Relaxed surfaces of TeSe2As2 (R-3m)

Miller indices refer to the conventional cell with roughly a = 3.9 Å, c = 28.7 Å. A slab's termination, or an adsorbate's site, needn't be the most stable one. Unless it was free, the lattice is the bulk crystal's, which may come from another functional.

A (0001) slab (4 As, 4 Se and 2 Te atoms), relaxed in r2SCAN+rVV10 with the first 4 atoms held:
10
Lattice="3.8491 0 0 -1.9246 3.3334 0 0 0 31.323" pbc="T T F"
Te 0 0 12.674
Se 1.925 1.111 14.386
As 0 2.222 16.937
As 0 0 18.218
As 0 0 7.091
As 1.925 1.111 8.381
Se 0 2.222 10.962
Se 1.925 1.111 20.809
Te 0 2.222 22.522
Se 0 0 24.211

A (10-14) slab (20 As, 20 Se and 10 Te atoms), relaxed in r2SCAN+rVV10 with the first 24 atoms held:
50
Lattice="7.6982 0 0 0 10.7668 0 0 0 29.4408" pbc="T T F"
Se 1.925 3.853 11.483
Se 5.774 3.853 11.483
Se 0 0.275 11.885
Se 3.849 0.275 11.885
As 1.925 7.093 12.455
As 5.774 7.093 12.455
Te 0 2.752 13.202
Te 3.849 2.752 13.202
As 1.925 9.178 13.95
As 5.774 9.178 13.95
Se 0 5.229 14.519
Se 3.849 5.229 14.519
Se 1.925 1.651 14.921
Se 5.774 1.651 14.921
As 0 8.469 15.491
As 3.849 8.469 15.491
Te 1.925 4.128 16.238
Te 5.774 4.128 16.238
As 0 10.554 16.986
As 3.849 10.554 16.986
Se 1.925 6.605 17.556
Se 5.774 6.605 17.556
Se 0 3.027 17.957
Se 3.849 3.027 17.957
Te 7.669 9.415 6.875
As 1.919 6.599 8.087
As 5.752 6.578 8.099
Se 3.885 2.458 8.282
Se 7.657 2.566 8.318
Se 1.963 9.009 8.369
Se 5.687 8.991 8.393
Te 1.911 1.792 9.612
As 3.837 5.911 9.591
As 7.688 5.917 9.614
Te 5.764 1.114 10.286
As 3.849 7.925 11.034
As 7.695 7.942 11.037
As 1.924 9.722 18.407
As 5.777 9.705 18.404
Te 0.01 5.766 19.155
As 5.784 0.964 19.827
Te 3.863 5.089 19.828
As 1.937 0.97 19.85
Se 0.087 8.656 21.048
Se 5.815 4.314 21.123
Se 3.81 8.638 21.072
Se 1.889 4.422 21.159
As 0.022 0.302 21.342
As 3.854 0.282 21.354
Te 5.803 8.232 22.566

A (01-18) slab (12 As, 12 Se and 6 Te atoms), relaxed in r2SCAN+rVV10 with the first 10 atoms held:
30
Lattice="3.8491 0 0 0 13.2358 0 0 0 28.1893" pbc="T T F"
As 1.925 1.672 12.107
As 0 13.212 12.07
Se 0 4.308 12.996
Te 1.925 6.323 13.323
Se 0 8.338 13.65
As 1.925 10.974 14.539
As 0 12.669 14.577
Se 1.925 2.069 15.466
Te 0 4.084 15.793
Se 1.925 6.099 16.12
As 0 4.523 7.62
As 1.925 6.183 7.712
Se 0 9.223 7.947
Te 1.925 11.337 8.23
Se 0 13.214 8.551
As 1.925 2.156 9.671
As 0 3.796 9.975
Se 1.925 6.565 10.108
Te 0 8.718 10.569
Se 1.925 10.664 11.067
As 0 8.761 16.623
As 1.925 10.379 16.95
Se 0 12.8 17.963
Te 1.925 1.697 18.518
As 1.925 6.248 18.674
Se 0 3.581 18.895
As 0 7.855 18.934
Se 1.925 10.191 20.256
Te 0 12.07 20.496
Se 1.925 0.965 21.033

A (0 1 -1 11) slab (12 As, 12 Se and 6 Te atoms), relaxed in r2SCAN+rVV10 with the first 10 atoms held:
30
Lattice="3.8491 0 0 1.9246 15.6704 0 0 0 25.9711" pbc="T T F"
Se 3.849 6.002 11.302
As 3.849 14.941 11.791
Te 1.925 7.941 11.943
As 3.849 0.94 12.095
Se 3.849 9.879 12.583
Se 1.925 3.402 13.388
As 1.925 12.341 13.877
Te 3.849 5.341 14.029
As 3.849 14.01 14.181
Se 1.925 7.279 14.669
Se 3.849 11.65 7.035
Te 1.925 13.682 7.968
As 1.925 4.665 8.207
Se 1.925 8.733 8.475
Se 3.849 15.506 8.471
As 3.849 6.199 8.715
Te 3.849 10.445 9.292
As 3.849 1.881 9.812
Se 1.925 12.518 10.257
As 1.925 3.436 10.362
As 3.849 9.845 15.609
Se 3.849 0.763 15.714
As 1.925 11.4 16.159
Te 1.925 2.836 16.679
As 1.925 7.082 17.256
Se 3.849 4.548 17.496
Se 3.849 13.446 17.5
As 3.849 8.616 17.764
Te 1.925 15.27 18.003
Se 1.925 1.632 18.936

A (01-18) slab (24 As, 24 Se and 12 Te atoms), relaxed in r2SCAN+rVV10 with the first 24 atoms held:
60
Lattice="3.8491 0 0 0 26.4716 0 0 0 29.116" pbc="T T F"
As 1.925 1.672 12.107
As 0 13.212 12.07
As 1.925 14.908 12.107
As 0 26.448 12.07
Se 0 4.308 12.996
Se 0 17.544 12.996
Te 1.925 6.323 13.323
Te 1.925 19.559 13.323
Se 0 8.338 13.65
Se 0 21.574 13.65
As 1.925 10.974 14.539
As 1.925 24.209 14.539
As 0 12.669 14.577
As 0 25.905 14.577
Se 1.925 2.069 15.466
Se 1.925 15.305 15.466
Te 0 4.084 15.793
Te 0 17.32 15.793
Se 1.925 6.099 16.12
Se 1.925 19.335 16.12
As 0 8.735 17.009
As 1.925 10.43 17.046
As 0 21.971 17.009
As 1.925 23.666 17.046
As 0 17.937 7.652
As 1.925 19.583 7.83
Te 1.925 24.923 7.922
Se 0 9.216 7.991
Se 0 22.75 8.023
Se 0 0.21 8.469
Te 1.925 11.393 8.527
Se 0 13.283 8.681
As 1.925 15.56 9.719
As 1.925 2.582 9.838
Se 1.925 6.588 9.952
As 0 17.204 10.014
Se 1.925 19.968 10.221
As 0 4.15 10.343
Te 0 8.459 10.44
Te 0 22.276 10.632
Se 1.925 10.672 11.009
Se 1.925 24.081 11.245
Se 0 12.797 17.871
Se 0 26.207 18.107
Te 1.925 14.603 18.484
Te 1.925 1.948 18.676
As 1.925 6.257 18.773
Se 0 16.911 18.895
As 1.925 19.675 19.102
Se 0 3.819 19.164
As 0 7.825 19.278
As 0 21.319 19.397
Se 1.925 23.596 20.435
Se 1.925 10.197 20.647
Te 0 25.486 20.589
Se 1.925 1.191 21.125
Se 1.925 14.129 21.093
Te 0 11.956 21.194
As 0 17.296 21.286
As 1.925 18.941 21.464

A (01-18) slab (24 As, 24 Se and 12 Te atoms), relaxed in r2SCAN+rVV10 with the first 24 atoms held:
60
Lattice="3.8491 0 0 0 26.4716 0 0 0 29.116" pbc="T T F"
As 1.925 1.672 12.107
As 0 13.212 12.07
As 1.925 14.908 12.107
As 0 26.448 12.07
Se 0 4.308 12.996
Se 0 17.544 12.996
Te 1.925 6.323 13.323
Te 1.925 19.559 13.323
Se 0 8.338 13.65
Se 0 21.574 13.65
As 1.925 10.974 14.539
As 1.925 24.209 14.539
As 0 12.669 14.577
As 0 25.905 14.577
Se 1.925 2.069 15.466
Se 1.925 15.305 15.466
Te 0 4.084 15.793
Te 0 17.32 15.793
Se 1.925 6.099 16.12
Se 1.925 19.335 16.12
As 0 8.735 17.009
As 1.925 10.43 17.046
As 0 21.971 17.009
As 1.925 23.666 17.046
As 0 17.893 7.633
As 1.925 19.539 7.764
Se 0 9.191 8.005
Se 0 22.655 8.06
Te 1.925 24.832 8.221
Se 0 0.193 8.449
Te 1.925 11.362 8.529
Se 0 13.25 8.692
As 1.925 15.544 9.719
As 1.925 2.56 9.843
Se 1.925 6.589 10.015
As 0 17.188 10.015
Se 1.925 19.893 10.183
As 0 4.13 10.317
Te 0 8.465 10.473
Te 0 22.105 10.625
Se 1.925 10.66 11.02
Se 1.925 23.959 11.275
Se 0 12.919 17.841
Se 0 26.219 18.096
Te 1.925 14.774 18.491
Te 1.925 1.942 18.643
As 1.925 6.277 18.799
Se 0 16.986 18.933
Se 0 3.818 19.101
As 1.925 19.691 19.101
As 0 7.847 19.273
As 0 21.335 19.397
Se 1.925 23.629 20.424
Te 0 25.517 20.587
Se 1.925 10.214 20.667
Te 0 12.046 20.895
Se 1.925 1.216 21.111
Se 1.925 14.224 21.056
As 0 17.34 21.352
As 1.925 18.985 21.483
